Relaxed structures: SnSb2Te4 on HfNBr

In the stack, the two sheets are strained by up to about 3% to share a cell.

The stack (Br8Hf8N8Sb6Sn3Te12), relaxed in r2SCAN+rVV10:
45
Lattice="7.3466 0 0 -3.6733 6.3623 0 0 0 35.2246" pbc="T T F"
Br 1.836 1.06 7.054
Br 5.511 1.06 7.054
Br 0.001 4.242 7.055
Br 3.674 4.242 7.054
Hf 0.001 0 9.001
Hf 3.674 0 9.001
Hf 1.838 3.181 9.001
Hf 5.509 3.18 9.001
N 0 2.121 9.412
N 3.672 2.12 9.41
N -1.836 5.301 9.411
N 1.838 5.303 9.412
N 0.001 0 11.122
N 3.674 0.001 11.121
N 1.839 3.181 11.121
N 5.507 3.179 11.12
Hf 0 2.121 11.53
Hf 3.673 2.121 11.532
Hf -1.837 5.302 11.529
Hf 1.837 5.302 11.53
Br 1.843 1.065 13.484
Br 5.512 1.057 13.485
Br -0.008 4.237 13.456
Br 3.672 4.244 13.485
Te 0.303 0.168 17.065
Te 3.981 2.287 17.064
Te 0.319 4.417 17.101
Sb 5.212 0.179 18.767
Sb 1.538 2.283 18.766
Sb -2.148 4.412 18.764
Te 2.758 0.167 20.771
Te -0.912 2.296 20.772
Te 2.758 4.41 20.768
Sn 0.308 0.171 22.689
Sn 3.983 2.288 22.693
Sn 0.309 4.414 22.691
Te 5.209 0.169 24.614
Te 1.534 2.29 24.612
Te -2.138 4.411 24.611
Sb 2.757 0.169 26.616
Sb -0.915 2.292 26.617
Sb 2.758 4.411 26.618
Te 0.309 0.169 28.305
Te 3.983 2.291 28.305
Te 0.311 4.412 28.307
